Relaxed structures from a DFT study of the aqueous equilibrium [HfCl(OH)3(H2O)2] ⇌ [HfCl(OH)4(H2O)]⁻ + H⁺

They can include metastable forms and fragments. Learned potentials proposed many of the starting structures.

A dissolved species (1 Cl, 7 H, 1 Hf and 5 O atoms, singlet), relaxed in B3LYP-D4 in a continuum of water:
14
pbc="F F F"
Hf -0.567 -0.176 0.406
Cl -1.392 2.21 0.03
O 0.697 -1.724 0.212
O -0.123 0.089 -1.87
O -2.287 -1.086 -0.034
O 1.425 1.018 0.621
O -0.836 -0.159 2.383
H -2.606 -1.378 -0.898
H 2.254 0.586 0.355
H 0.627 -0.398 -2.249
H 1.618 -1.705 -0.081
H -0.174 -0.18 3.087
H -0.13 0.962 -2.295
H 1.494 1.943 0.334

A dissolved species (1 Cl, 9 H, 1 Hf and 6 O atoms, singlet), relaxed in B3LYP-D4 in a continuum of water:
17
pbc="F F F"
Hf 0.051 -0.009 0.265
Cl -2.432 -0.659 0.87
O 0.574 -1.743 1.194
O -0.602 -1.502 -1.432
O 2.154 0.322 1.317
O 1.283 0.504 -1.279
O -1.292 1.345 -1.103
O -0.171 1.527 1.579
H 2.09 1.054 1.954
H -2.238 1.123 -1.116
H -0.447 -1.186 -2.337
H 2.219 0.613 -1.063
H -1.022 1.983 1.632
H 0.002 -2.518 1.108
H -1.531 -1.787 -1.4
H 2.371 -0.466 1.842
H -1.009 1.399 -2.031

A dissolved species (1 Cl, 5 H, 1 Hf and 4 O atoms, singlet), relaxed in B3LYP-D4 in a continuum of water:
11
pbc="F F F"
Hf 0.376 -0.268 0.387
Cl 2.551 0.225 -0.694
O -0.798 -1.526 -0.61
O 1.096 -1.55 1.712
O -0.496 0.953 1.689
O -0.306 1.343 -1.157
H 1.537 -2.408 1.657
H -1.245 1.593 -1.135
H -1.176 1.613 1.49
H -1.462 -1.219 -1.244
H -0.078 1.244 -2.096

A dissolved species (1 Cl, 7 H, 1 Hf and 5 O atoms, singlet), relaxed in B3LYP-D4 in a continuum of water:
14
pbc="F F F"
Hf -0.455 -0.207 0.227
Cl -1.157 2.214 -0.139
O 0.718 -1.829 0.103
O -0.028 0.013 -2.047
O -2.198 -1.055 -0.266
O 1.628 0.878 0.37
O -0.676 -0.12 2.207
H -2.979 -1.123 0.301
H 2.323 0.422 0.873
H 0.702 -0.503 -2.426
H 1.667 -1.872 -0.076
H -1.198 0.495 2.74
H -0.021 0.875 -2.495
H 1.676 1.813 0.628

A dissolved species with 12 outer waters (1 Cl, 31 H, 1 Hf and 17 O atoms, singlet), relaxed in B3LYP-D4 in a continuum of water:
50
pbc="F F F"
Hf -0.509 -0.045 1.243
Cl -1.182 2.392 1.699
O 0.386 -1.761 0.519
O -0.097 0.614 -0.92
O -2.424 -0.45 0.764
O 1.56 0.844 1.512
O -0.508 -0.684 3.121
H -2.688 -1.214 0.2
H 2.348 0.315 1.227
H 0.843 0.483 -1.241
H 0.743 -1.752 -0.382
H 0.274 -0.965 3.646
H -0.398 1.52 -1.2
H 1.736 1.783 1.216
O -1.134 -4.023 0.35
H -0.547 -3.231 0.454
H -0.608 -4.662 -0.154
O -3.057 -2.528 -0.992
H -2.584 -2.033 -1.697
H -2.393 -3.152 -0.619
O -1.15 3.002 -1.571
H -1.409 3.209 -0.656
H -1.958 2.598 -1.995
O 1.522 3.666 -1.937
H 0.564 3.448 -1.952
H 1.945 2.964 -2.454
O -3.265 1.657 -2.579
H -2.811 0.804 -2.752
H -3.736 1.508 -1.722
O 2.455 -2.707 1.92
H 1.632 -2.452 1.413
H 2.58 -3.657 1.78
O 2.366 0.041 -1.742
H 2.856 0.751 -2.182
H 2.905 -0.197 -0.953
O 3.646 -0.646 0.625
H 3.421 -1.495 1.08
H 4.546 -0.413 0.899
O 1.984 3.369 0.759
H 1.199 3.789 1.146
H 1.857 3.466 -0.219
O -1.762 -0.747 -2.713
H -1.279 -0.987 -3.518
H -1.091 -0.354 -2.108
O -4.336 1.258 -0.076
H -3.637 0.648 0.289
H -5.155 0.741 -0.054
O 1.794 -1.666 4.386
H 2.439 -0.97 4.585
H 2.119 -2.083 3.553

A dissolved species with 12 outer waters (1 Cl, 31 H, 1 Hf and 17 O atoms, singlet), relaxed in B3LYP-D4 in a continuum of water:
50
pbc="F F F"
Hf -0.905 -0.061 0.913
Cl -2.161 2.15 0.849
O 0.538 -1.513 0.882
O -0.45 0.415 -1.272
O -2.425 -1.177 0.175
O 0.873 1.276 1.232
O -1.288 -0.266 2.896
H -2.811 -0.935 -0.688
H 1.734 0.898 0.912
H -0.024 -0.328 -1.795
H 1.47 -1.249 0.753
H -0.87 -1.035 3.33
H 0.088 1.229 -1.483
H 0.864 2.249 1.014
O -2.859 -0.153 -2.544
H -3.477 0.562 -2.759
H -2.064 0.287 -2.169
O -2.374 -3.836 -0.439
H -2.415 -2.895 -0.128
H -2.542 -4.371 0.351
O 0.274 -2.708 3.352
H 1.089 -2.569 3.858
H 0.47 -2.348 2.452
O -0.707 1.931 4.41
H -0.903 1.131 3.855
H -0.239 1.588 5.186
O 2.772 0.185 -2.393
H 2.081 -0.475 -2.646
H 3.51 0.058 -3.008
O 0.752 3.893 0.751
H -0.165 3.962 0.436
H 0.691 4.1 1.721
O 0.358 -3.524 -0.939
H 0.457 -2.842 -0.225
H -0.591 -3.775 -0.86
O -1.498 -1.6 -4.473
H -1.408 -1.085 -5.289
H -2.077 -1.056 -3.888
O 2.959 -0.12 0.307
H 3.024 -0.026 -0.676
H 3.863 -0.088 0.65
O 1.18 2.427 -1.943
H 1.427 2.912 -1.137
H 1.908 1.788 -2.111
O 0.574 4.158 3.439
H 0.042 4.902 3.76
H 0.105 3.348 3.763
O 0.644 -1.51 -2.748
H -0.042 -1.584 -3.455
H 0.546 -2.319 -2.18

A dissolved species (1 Cl, 6 H, 1 Hf and 5 O atoms, charge -1, singlet), relaxed in B3LYP-D4 in a continuum of water:
13
pbc="F F F"
Hf -0.426 -0.179 -0.217
Cl -0.175 -1.406 2.115
O -0.297 0.918 -1.927
O 1.719 0.725 0.263
O -2.23 -0.982 -0.655
O 0.703 -1.752 -0.918
O -1.038 1.406 0.949
H 2.469 0.108 0.261
H 1.091 -2.421 -0.339
H 0.456 1.5 -2.1
H -1.032 1.367 1.915
H -3.057 -0.545 -0.412
H 1.816 1.261 1.067

A dissolved species (1 Cl, 4 H, 1 Hf and 4 O atoms, charge -1, singlet), relaxed in B3LYP-D4 in a continuum of water:
10
pbc="F F F"
Hf 0.14 0.022 0.046
Cl -1.598 -1.666 -0.947
O -0.165 1.12 -1.631
O 1.483 -1.488 0.037
O -1.146 0.232 1.6
O 1.483 1.316 0.815
H 1.332 2.249 1.019
H 1.268 -2.386 -0.249
H -1.99 -0.239 1.608
H -0.807 0.841 -2.298

A dissolved species (1 Cl, 6 H, 1 Hf and 5 O atoms, charge -1, singlet), relaxed in B3LYP-D4 in a continuum of water:
13
pbc="F F F"
Hf 0.463 0.092 0.128
Cl -1.078 2.087 0.926
O 1.196 -1.517 -0.876
O -1.419 -0.137 -1.357
O -0.672 -1.044 1.41
O 1.98 0.451 1.426
O 1.137 1.417 -1.281
H 0.797 2.294 -1.5
H -1.857 -1.002 -1.298
H 1.037 -2.422 -0.574
H 2.002 0.028 2.295
H -1.471 -0.763 1.873
H -2.115 0.515 -1.171

A dissolved species (1 Cl, 4 H, 1 Hf and 4 O atoms, charge -1, singlet), relaxed in B3LYP-D4 in a continuum of water:
10
pbc="F F F"
Hf -0.006 -0.065 -0.063
Cl 1.262 0.052 -2.341
O -0.567 1.855 -0.428
O -1.106 -0.141 1.629
O 1.793 -0.354 0.82
O -0.978 -1.686 -0.792
H -0.278 2.311 -1.23
H 1.836 -0.485 1.778
H -1.132 0.547 2.309
H -0.824 -2.034 -1.681

A dissolved species (1 Cl, 6 H, 1 Hf and 5 O atoms, charge -1, singlet), relaxed in B3LYP-D4 in a continuum of water:
13
pbc="F F F"
Hf 0.415 0.181 -0.194
Cl -0.693 -1.341 -2.045
O -0.678 1.777 -0.861
O 0.834 -1.591 0.779
O -1.594 -0.13 1.004
O 2.037 0.389 -1.402
O 1.245 1.249 1.33
H 0.373 -2.418 0.585
H 1.826 0.82 1.974
H -2.418 0.229 0.637
H -1.635 1.908 -0.853
H 2.092 -0.048 -2.262
H -1.803 -1.028 1.31

A dissolved species (1 Cl, 4 H, 1 Hf and 4 O atoms, charge -1, singlet), relaxed in B3LYP-D4 in a continuum of water:
10
pbc="F F F"
Hf -0.108 -0.057 0.083
Cl 1.568 -0.453 -1.89
O 1.519 0.23 1.256
O -0.796 -1.93 -0.24
O -0.807 1.506 -1.003
O -1.419 0.234 1.592
H -0.45 -2.515 -0.927
H -1.508 1.054 2.097
H 2.413 0.195 0.887
H -0.411 1.735 -1.855

A dissolved species (1 Cl, 4 H, 1 Hf and 4 O atoms, charge -1, singlet), relaxed in B3LYP-D4 in a continuum of water:
10
pbc="F F F"
Hf -0.089 -0.063 0.1
Cl 2.281 0.904 -0.46
O 0.53 -0.207 2.019
O -1.919 -0.778 0.56
O -0.822 1.676 -0.645
O 0.342 -1.562 -1.194
H -0.225 2.354 -0.99
H -2.681 -0.825 -0.034
H 1.179 -1.572 -1.677
H 1.405 0.074 2.32

A dissolved species with 12 outer waters (1 Cl, 30 H, 1 Hf and 17 O atoms, charge -1, singlet), relaxed in B3LYP-D4 in a continuum of water:
49
pbc="F F F"
Hf -1.285 0.064 0.252
Cl -1.579 -0.788 2.81
O -0.922 0.797 -1.598
O 0.933 0.127 0.841
O -3.294 -0.113 -0.035
O -0.859 -1.895 -0.186
O -1.38 1.961 1.116
H 1.396 -0.708 1.123
H -0.652 -2.594 0.459
H -0.205 1.428 -1.813
H -1.176 2.115 2.055
H -3.834 0.682 0.122
H 1.315 0.879 1.367
O -3.986 2.697 0.735
H -4.015 3.277 -0.04
H -3.021 2.511 0.876
O 2.506 0.086 -1.558
H 2.095 0.192 -0.676
H 2.002 -0.679 -1.92
O 2.995 -3.304 -0.905
H 2.321 -2.931 -1.518
H 3.843 -2.964 -1.228
O 0.547 3.652 0.179
H 0.847 3.299 -0.686
H -0.222 3.076 0.43
O 1.316 2.425 -2.223
H 1.856 1.598 -2.127
H 1.458 2.746 -3.125
O 0.894 -2.121 -2.229
H 0.257 -2.06 -1.463
H 0.384 -1.749 -2.982
O -0.091 -3.56 2.118
H -0.594 -2.834 2.537
H 0.791 -3.157 1.956
O -0.291 1.982 3.899
H 0.544 2.089 3.395
H -0.552 1.052 3.75
O 2.217 -2.168 1.442
H 2.971 -2.101 2.047
H 2.572 -2.569 0.604
O -0.882 -0.713 -3.846
H -0.534 -0.14 -4.545
H -0.95 -0.128 -3.043
O 1.854 2.309 2.114
H 2.808 2.461 2.194
H 1.521 2.926 1.408
O -4.356 -2.497 -0.746
H -3.995 -1.61 -0.484
H -3.569 -3.051 -0.851

A dissolved species with 12 outer waters (1 Cl, 30 H, 1 Hf and 17 O atoms, charge -1, singlet), relaxed in B3LYP-D4 in a continuum of water:
49
pbc="F F F"
Hf -0.904 0.101 1.017
Cl -1.072 -1.099 3.393
O -0.654 1.19 -0.701
O 1.11 0.886 1.655
O -2.744 -0.547 0.429
O 0.173 -1.569 0.456
O -1.649 1.723 2.124
H 1.922 0.361 1.923
H 0.649 -2.139 1.087
H 0.238 1.554 -0.896
H -1.845 1.573 3.06
H -3.453 0.119 0.507
H 1.152 1.805 2.005
O -1.186 0.154 -3.157
H -1.426 0.898 -3.728
H -0.995 0.551 -2.264
O 3.172 -0.612 2.342
H 2.696 -1.45 2.536
H 3.691 -0.8 1.522
O -0.751 -3.254 -1.523
H -0.408 -2.693 -0.783
H -1.612 -2.827 -1.74
O 4.475 -1.174 -0.033
H 3.672 -1.095 -0.609
H 5.067 -0.465 -0.326
O -3.007 -1.679 -2.037
H -2.486 -1.044 -2.573
H -2.971 -1.283 -1.127
O 0.69 -1.888 -3.478
H 0.084 -1.114 -3.521
H 0.215 -2.494 -2.859
O 2.117 -0.885 -1.332
H 1.754 -1.248 -2.176
H 1.425 -1.117 -0.658
O -2.67 2.854 -1.468
H -1.895 2.297 -1.191
H -2.367 3.769 -1.376
O 0.444 3.441 2.319
H -0.414 2.94 2.28
H 0.518 3.748 3.235
O 1.492 -2.796 2.725
H 1.62 -3.685 3.089
H 0.702 -2.428 3.176
O 1.973 1.843 -1.442
H 2.107 0.861 -1.412
H 2.466 2.183 -0.68
O -4.096 2.093 0.838
H -3.282 2.031 1.393
H -3.737 2.41 -0.02

A dissolved species with 12 outer waters (1 Cl, 32 H, 1 Hf and 18 O atoms, charge -1, singlet), relaxed in B3LYP-D4 in a continuum of water:
52
pbc="F F F"
Hf 0.943 -0.491 0.304
Cl 2.969 -1.163 2.176
O 0.489 0.836 -1.236
O 2.861 0.748 -0.045
O -0.909 -1.224 -0.312
O 1.895 -2.026 -0.762
O 0.407 0.892 1.758
H 3.239 0.785 -0.97
H 2.826 -2.197 -0.561
H 0.804 1.756 -1.136
H 0.307 0.627 2.682
H -1.314 -0.809 -1.091
H 3.562 0.414 0.542
O 0.194 -2.051 1.885
H -0.313 -2.815 1.512
H 0.957 -2.405 2.374
O -1.359 2.821 0.981
H -2.184 2.409 0.63
H -0.785 2.067 1.273
O 0.818 3.625 -0.634
H 1.402 3.579 0.153
H -0.063 3.454 -0.234
O 1.907 3.222 1.984
H 1.441 2.353 1.918
H 1.214 3.824 2.331
O -1.932 0.749 -2.236
H -1.922 0.802 -3.202
H -0.984 0.884 -1.932
O -3.942 -3.471 1.183
H -3.059 -3.732 0.832
H -4.559 -3.633 0.454
O 3.778 0.814 -2.561
H 3.091 0.218 -2.952
H 4.619 0.346 -2.675
O 1.612 -0.728 -3.239
H 1.779 -1.386 -2.526
H 1.099 -0.054 -2.734
O -3.018 -0.785 1.391
H -2.204 -0.932 0.846
H -3.481 -1.649 1.346
O 0.91 -4.522 -1.083
H 1.269 -3.595 -1.004
H 0.759 -4.654 -2.03
O -3.547 1.496 -0.102
H -3.5 0.67 0.434
H -3.079 1.263 -0.936
O -1.328 -3.732 0.346
H -0.644 -4.225 -0.162
H -1.282 -2.815 -0.05
O -0.418 4.726 2.708
H -0.429 5.592 2.272
H -0.898 4.124 2.09

A dissolved species (1 Cl, 7 H, 1 Hf and 5 O atoms, singlet), relaxed in B3LYP-D4 in a continuum of water:
14
pbc="F F F"
Hf -0.457 0.295 0.472
Cl 0.399 2.549 -0.363
O -2.401 0.73 0.374
O -0.409 -0.067 -1.834
O 1.826 -0.149 0.289
O -0.247 0.706 2.413
O -0.561 -1.71 0.516
H -2.999 0.638 -0.38
H 0.048 0.543 -2.435
H -0.221 -0.965 -2.153
H 2.429 0.46 -0.166
H 2.113 -1.047 0.056
H 0.402 0.364 3.042
H 0.079 -2.346 0.169

A dissolved species (1 Cl, 9 H, 1 Hf and 6 O atoms, singlet), relaxed in B3LYP-D4 in a continuum of water:
17
pbc="F F F"
Hf -0.072 -0.033 0.249
Cl 2.234 -1.167 0.802
O 1.474 0.92 -1.254
O -0.862 -1.57 1.329
O 0.227 -1.656 -1.423
O -2.052 0.75 1.276
O 0.551 1.472 1.47
O -1.301 0.676 -1.218
H 2.403 0.866 -0.973
H 1.309 1.856 -1.455
H -0.332 -2.373 1.432
H 0.771 -2.423 -1.18
H -0.601 -2.014 -1.785
H -2.239 1.682 1.076
H -2.03 0.693 2.246
H 1.5 1.647 1.536
H -0.979 0.675 -2.13

A dissolved species (1 Cl, 5 H, 1 Hf and 4 O atoms, singlet), relaxed in B3LYP-D4 in a continuum of water:
11
pbc="F F F"
Hf -0.181 0.278 0.489
Cl 1.402 -0.627 2.173
O -1.76 -0.834 0.025
O 1.08 -1.119 -0.875
O -1.106 1.51 1.726
O 0.37 1.635 -0.861
H -0.897 2.305 2.232
H 0.805 1.43 -1.701
H -1.792 -1.415 -0.749
H 1.208 -2.052 -0.634
H 0.87 -1.113 -1.825

A dissolved species (1 Cl, 7 H, 1 Hf and 5 O atoms, singlet), relaxed in B3LYP-D4 in a continuum of water:
14
pbc="F F F"
Hf 0.615 -0.365 0.11
Cl 1.795 1.619 -0.977
O 1.523 -1.778 -0.966
O -0.974 -1.395 0.784
O -0.828 0.082 -1.666
O 1.825 -0.507 1.689
O -0.527 1.418 1.084
H 1.23 -2.192 -1.789
H -1.9 -1.117 0.781
H -0.78 0.913 -2.166
H -1.771 -0.114 -1.546
H 1.699 -0.186 2.591
H -0.447 2.323 0.74
H -1.458 1.297 1.331

A dissolved species (1 Cl, 5 H, 1 Hf and 4 O atoms, singlet), relaxed in B3LYP-D4 in a continuum of water:
11
pbc="F F F"
Hf 0.266 0.488 -0.047
Cl 1.637 2.527 0.322
O -1.146 -1.314 -0.116
O -1.076 1.329 -1.247
O 1.622 -0.501 -1.104
O -0.01 0.18 1.909
H -1.404 -1.648 -0.992
H 2.348 -1.03 -0.743
H -1.956 1.642 -0.995
H 0.623 0.419 2.6
H -0.903 -2.093 0.413

A dissolved species with 12 outer waters (1 Cl, 31 H, 1 Hf and 17 O atoms, singlet), relaxed in B3LYP-D4 in a continuum of water:
50
pbc="F F F"
Hf -0.133 -1.634 0.28
Cl 1.344 -0.965 -1.792
O 0.211 -3.589 0.011
O -1.499 -1.866 1.749
O -1.717 -1.754 -1.357
O 1.385 -1.168 1.49
O -0.866 0.538 0.166
H -0.238 -4.181 -0.607
H -1.74 -1.137 2.36
H -1.705 -1.045 -2.06
H -2.65 -1.755 -1.013
H 2.321 -0.885 1.374
H -0.691 1.156 -0.593
H -1.834 0.649 0.382
O 2.26 2.068 -1.355
H 2.413 2.24 -0.392
H 2.08 1.106 -1.404
O 3.959 -0.182 1.293
H 4.257 -0.372 0.372
H 3.681 0.759 1.289
O -2.206 0.375 3.346
H -1.325 0.782 3.235
H -2.711 0.655 2.554
O 2.738 2.364 1.333
H 3.058 3.189 1.727
H 1.934 2.102 1.847
O 0.484 1.284 2.504
H 0.857 0.376 2.404
H -0.042 1.338 1.679
O -0.416 2.258 -1.864
H 0.558 2.382 -1.746
H -0.823 3.128 -1.734
O 4.618 -0.82 -1.335
H 4.768 0.064 -1.748
H 3.698 -1.04 -1.572
O -3.451 0.748 0.829
H -3.947 1.505 0.483
H -3.855 -0.058 0.422
O -3.656 -3.423 1.613
H -2.818 -2.892 1.741
H -4.137 -3.348 2.45
O 4.853 1.776 -2.3
H 4.869 1.867 -3.264
H 3.927 1.996 -2.036
O -1.792 0.217 -3.184
H -1.257 0.959 -2.822
H -1.357 -0.025 -4.016
O -4.214 -1.623 -0.299
H -4.189 -2.332 0.398
H -5.001 -1.788 -0.84

A dissolved species with 12 outer waters (1 Cl, 31 H, 1 Hf and 17 O atoms, singlet), relaxed in B3LYP-D4 in a continuum of water:
50
pbc="F F F"
Hf 1.03 -1.2 -0.064
Cl 2.317 1.051 -0.081
O 2.31 -2.239 -1.191
O -0.49 -2.558 -0.168
O 0.124 -0.207 -1.85
O 1.909 -1.712 1.687
O -0.481 -0.021 1.134
H 2.333 -2.41 -2.141
H -1.346 -2.341 0.245
H 0.198 0.741 -2.122
H -0.719 -0.538 -2.274
H 1.758 -1.191 2.503
H -0.493 0.97 1.189
H -1.415 -0.36 1.14
O -2.139 -0.967 -3.015
H -2.089 -1.944 -2.87
H -2.79 -0.596 -2.374
O 4.41 0.461 3.559
H 4.576 1.292 3.089
H 4.571 -0.252 2.89
O -1.55 1.001 -4.859
H -1.001 0.669 -5.585
H -1.772 0.207 -4.319
O -3.633 0.376 -1.139
H -4.547 0.658 -1.291
H -3.101 1.211 -1.016
O 1.748 0.04 3.939
H 2.72 0.233 3.862
H 1.644 -0.403 4.795
O 0.374 2.426 3.9
H 0.889 1.581 3.946
H 0.959 3.101 4.275
O -0.21 2.271 -2.861
H 0.44 2.931 -3.144
H -0.64 1.922 -3.684
O 4.604 -1.576 1.744
H 4.947 -2.396 2.131
H 3.618 -1.709 1.678
O -0.201 2.648 1.267
H 0.663 2.56 0.822
H 0.012 2.67 2.238
O -1.517 -3.553 -2.451
H -1.095 -3.264 -1.595
H -2.195 -4.197 -2.196
O -2.109 2.588 -0.855
H -1.57 2.618 -0.039
H -1.444 2.55 -1.58
O -2.853 -1.223 0.897
H -3.28 -0.67 0.193
H -3.475 -1.249 1.639

A dissolved species with 12 outer waters (1 Cl, 33 H, 1 Hf and 18 O atoms, singlet), relaxed in B3LYP-D4 in a continuum of water:
53
pbc="F F F"
Hf 0.643 -0.508 1.073
Cl 2.473 1.388 0.492
O 1.458 -1.294 -0.653
O -1.295 -0.992 1.666
O -0.498 0.807 -0.394
O 1.865 -0.81 2.691
O 0.033 1.359 2.301
H 1.967 -0.681 -1.201
H -1.903 -0.271 1.886
H -0.353 0.678 -1.374
H -1.479 0.794 -0.288
H 2.164 -0.032 3.182
H 0.613 2.116 2.113
H -0.905 1.681 2.166
O 0.535 -2.76 1.229
H 1.363 -3.306 1.106
H 0.033 -3.119 1.996
O -2.413 2.321 -2.673
H -1.704 1.697 -2.939
H -1.947 2.938 -2.073
O -0.239 0.559 -3.045
H -0.234 -0.423 -3.068
H 0.701 0.868 -3.071
O 2.799 -4.134 0.897
H 3.394 -3.497 1.373
H 2.822 -4.947 1.425
O -3.257 0.843 -0.466
H -3.194 -0.125 -0.652
H -3.127 1.313 -1.323
O 1.108 4.239 -2.811
H 0.502 4.108 -2.042
H 1.711 4.948 -2.542
O -0.423 -2.112 -2.358
H 0.312 -1.916 -1.708
H -0.188 -2.947 -2.788
O 4.149 -2.146 2.145
H 3.325 -1.638 2.384
H 4.563 -2.376 2.99
O -2.633 -1.857 -0.604
H -1.923 -1.996 -1.27
H -2.14 -1.656 0.228
O -2.498 2.116 1.885
H -2.871 1.679 1.084
H -3.119 1.922 2.603
O -0.642 3.59 -0.792
H -0.837 4.119 -0.004
H -0.453 2.684 -0.468
O 2.224 1.715 -2.749
H 2.355 1.593 -1.786
H 1.898 2.645 -2.822
O -1.279 -3.136 3.265
H -1.466 -2.3 2.758
H -1.994 -3.744 3.025

A dissolved species with 12 outer waters (1 Cl, 33 H, 1 Hf and 18 O atoms, singlet), relaxed in B3LYP-D4 in a continuum of water:
53
pbc="F F F"
Hf 1.35 0.103 -1.026
Cl 2.803 1.723 -2.547
O 2.012 -1.329 -2.364
O -0.396 -0.486 -0.15
O -0.135 0.507 -2.748
O 2.617 0.69 0.489
O 0.457 2.205 -0.562
H 2.045 -1.059 -3.292
H -1.151 0.101 -0.277
H -0.134 1.394 -3.186
H -1.082 0.264 -2.588
H 2.897 1.619 0.495
H 1.12 2.826 -0.163
H -0.276 2.17 0.1
O 1.864 -1.816 0.177
H 1.381 -2.574 -0.225
H 1.624 -1.816 1.14
O 0.876 0.839 2.629
H 0.858 -0.097 2.923
H 1.502 0.809 1.858
O -3.414 0.241 0.346
H -3.148 -0.65 0.656
H -2.8 0.853 0.811
O -1.39 1.898 1.475
H -1.622 2.697 1.973
H -0.657 1.468 1.987
O 0.233 2.949 -3.925
H 1.14 2.879 -3.56
H -0.177 3.674 -3.427
O -2.072 -2.296 0.834
H -1.337 -1.686 0.546
H -2.281 -2.768 0.002
O 1.181 -1.909 2.83
H 1.893 -2.24 3.399
H 0.445 -2.573 2.906
O -0.915 -3.626 2.871
H -1.388 -3.229 2.091
H -0.647 -4.512 2.584
O 2.318 3.679 0.728
H 2.057 3.682 1.683
H 2.488 4.603 0.494
O -2.171 -2.978 -1.893
H -2.408 -2.052 -2.138
H -2.705 -3.547 -2.467
O 1.495 3.404 3.334
H 1.291 2.441 3.267
H 2.214 3.468 3.982
O -2.724 -0.273 -2.289
H -3.39 0.023 -2.927
H -3.056 0.002 -1.397
O 0.602 -3.545 -1.631
H -0.354 -3.344 -1.732
H 1.066 -2.806 -2.096

A dissolved species (1 Cl, 6 H, 1 Hf and 5 O atoms, charge -1, singlet), relaxed in B3LYP-D4 in a continuum of water:
13
pbc="F F F"
Hf -0.283 0.412 0.113
Cl -1.801 -1.701 0.584
O 0.294 0.168 2.076
O -0.688 -0.021 -1.859
O -1.744 1.767 0.462
O 1.453 -1.167 -0.253
O 1.141 1.802 -0.316
H 0.03 -0.591 2.612
H -1.169 -0.815 -2.129
H -2.322 2.092 -0.242
H 1.332 -1.796 -0.983
H 1.721 -1.698 0.515
H 2.036 1.547 -0.58

A dissolved species (1 Cl, 8 H, 1 Hf and 6 O atoms, charge -1, singlet), relaxed in B3LYP-D4 in a continuum of water:
16
pbc="F F F"
Hf -0.511 0.166 0.057
Cl -0.426 -0.817 2.719
O 1.086 0.244 -1.752
O -2.397 0.545 0.803
O -1.332 1.112 -1.582
O 1.629 -0.858 0.609
O 0.48 1.813 0.791
O -0.83 -1.781 -0.522
H -2.5 0.24 1.716
H 1.269 1.783 1.347
H -2.226 1.448 -1.43
H 2.372 -0.233 0.594
H 1.515 -0.598 -1.973
H -0.202 -2.501 -0.385
H 0.592 0.508 -2.546
H 1.481 -1.07 1.553

A dissolved species (1 Cl, 6 H, 1 Hf and 5 O atoms, charge -1, singlet), relaxed in B3LYP-D4 in a continuum of water:
13
pbc="F F F"
Hf -0.316 -0.373 -0.035
Cl 0.469 -0.258 2.477
O -0.755 -0.444 -2.023
O -1.316 -2.09 0.395
O 0.831 1.673 -0.277
O 1.593 -1.064 -0.42
O -1.821 0.956 0.364
H -1.32 -2.473 1.282
H 2.303 -0.986 0.231
H -0.203 -0.952 -2.635
H -1.765 1.89 0.601
H 1.794 1.665 -0.155
H 0.505 2.457 0.195

A dissolved species (1 Cl, 6 H, 1 Hf and 5 O atoms, charge -1, singlet), relaxed in B3LYP-D4 in a continuum of water:
13
pbc="F F F"
Hf -0.141 -0.479 0.094
Cl -1.803 1.133 1.374
O -1.502 -0.294 -1.444
O 1.149 0.019 1.622
O -0.903 -2.187 0.864
O 0.722 1.53 -0.839
O 1.282 -1.397 -1.034
H -2.27 0.289 -1.395
H 0.915 0.657 2.309
H -0.556 -2.578 1.678
H 0.137 2.006 -1.449
H 1.056 2.195 -0.215
H 1.915 -0.894 -1.565

A dissolved species (1 Cl, 4 H, 1 Hf and 4 O atoms, charge -1, singlet), relaxed in B3LYP-D4 in a continuum of water:
10
pbc="F F F"
Hf -0.078 0.009 0.124
Cl 2.221 0.454 -1.043
O -0.871 1.335 -1.186
O -1.833 -0.341 1.059
O 0.775 0.67 1.835
O 0.134 -1.918 -0.469
H 0.893 -2.197 -1
H 1.692 0.972 1.884
H -2.613 -0.745 0.654
H -0.321 1.76 -1.859

A dissolved species with 12 outer waters (1 Cl, 30 H, 1 Hf and 17 O atoms, charge -1, singlet), relaxed in B3LYP-D4 in a continuum of water:
49
pbc="F F F"
Hf -0.17 -0.306 -0.665
Cl -1.639 -2.347 0.268
O 0.735 -0.319 1.218
O -0.945 -0.956 -2.502
O -1.662 0.974 -0.194
O 1.47 -1.87 -1.196
O 1.065 1.05 -1.46
H 0.48 -0.948 1.928
H -1.614 -1.653 -2.551
H -1.647 1.933 -0.413
H 1.198 -2.821 -1.244
H 2.234 -1.812 -0.572
H 1.671 0.916 -2.224
O 0.831 2.046 2.414
H 1.613 2.061 2.985
H 0.837 1.141 1.976
O 1.148 3.371 -0.039
H 1.084 3.013 0.875
H 1.2 2.554 -0.598
O -0.083 -2.211 3.123
H -0.769 -2.456 2.475
H -0.554 -1.702 3.828
O 2.623 0.575 -3.702
H 2.014 -0.12 -4.063
H 3.438 0.102 -3.475
O 3.251 -1.157 0.749
H 3.485 -1.817 1.419
H 2.377 -0.781 1.047
O 0.364 -4.349 -1.235
H 0.788 -5.004 -0.659
H -0.378 -3.991 -0.705
O -1.531 1.709 3.865
H -2.187 1.468 3.165
H -0.693 1.876 3.375
O -1.493 3.728 -0.648
H -1.548 3.945 -1.591
H -0.521 3.708 -0.447
O -3.29 0.878 1.917
H -4.003 1.504 1.725
H -2.707 0.892 1.104
O -1.306 -0.708 5.074
H -1.36 0.204 4.681
H -0.737 -0.616 5.853
O -1.882 1.249 -3.842
H -1.588 1.128 -4.756
H -1.551 0.446 -3.366
O 0.753 -1.222 -4.565
H 0.12 -1.172 -3.794
H 1.081 -2.133 -4.562

A dissolved species with 12 outer waters (1 Cl, 30 H, 1 Hf and 17 O atoms, charge -1, singlet), relaxed in B3LYP-D4 in a continuum of water:
49
pbc="F F F"
Hf 0.094 -0.22 -0.111
Cl -1.831 -2.073 0.192
O 0.16 -0.085 1.937
O -0.005 -0.832 -2.127
O -1.337 1.216 -0.311
O 1.499 -2.017 0.226
O 1.759 0.893 -0.39
H -0.584 -0.321 2.512
H -0.831 -1.214 -2.455
H -2.03 1.114 -1.005
H 1.689 -2.517 -0.611
H 1.191 -2.662 0.922
H 2.583 0.594 0.048
O 1.819 -2.809 -2.325
H 1.126 -2.097 -2.407
H 1.384 -3.625 -2.612
O -0.544 3.682 -1.328
H -0.79 2.836 -0.881
H 0.389 3.541 -1.598
O -2.464 -0.891 3.127
H -2.473 -1.386 2.284
H -2.622 0.043 2.842
O 0.681 1.065 -3.982
H 0.452 0.362 -3.32
H 1.251 1.686 -3.48
O 0.334 -3.638 2.034
H -0.497 -3.504 1.541
H 0.16 -3.187 2.896
O 2.395 0.199 3.355
H 2.403 -0.508 4.017
H 1.53 0.085 2.865
O -0.365 -2.304 4.377
H -1.129 -1.771 4.063
H -0.73 -2.893 5.054
O -3.174 0.981 -2.394
H -4.025 1.411 -2.227
H -2.67 1.615 -2.967
O 1.986 2.81 -2.196
H 2.006 2.105 -1.486
H 2.863 3.22 -2.198
O -2.679 1.642 2.038
H -3.572 1.928 1.795
H -2.206 1.511 1.173
O -1.554 2.699 -3.764
H -1.259 3.178 -2.955
H -0.791 2.097 -3.949
O 3.805 -0.512 1.072
H 3.424 -0.246 1.942
H 3.182 -1.201 0.767
